Relaxed surfaces of Al2MnMg (P4/nmm)

Miller indices refer to the conventional cell with roughly a = 2.9 Å, c = 15.0 Å. A slab's termination, or an adsorbate's site, needn't be the most stable one. Unless it was free, the lattice is the bulk crystal's, which may come from another functional.

A (001) slab (4 Al, 2 Mg and 2 Mn atoms, net moment 6.3 μB), relaxed in r2SCAN:
8
Lattice="2.8607 0 0 0 2.8607 0 0 0 27.549" pbc="T T F"
Mg 0 1.43 7.186
Al 1.43 0 9.398
Mn 0 1.43 11.101
Al 1.43 0 12.785
Al 0 1.43 14.764
Mn 1.43 0 16.448
Al 0 1.43 18.151
Mg 1.43 0 20.363
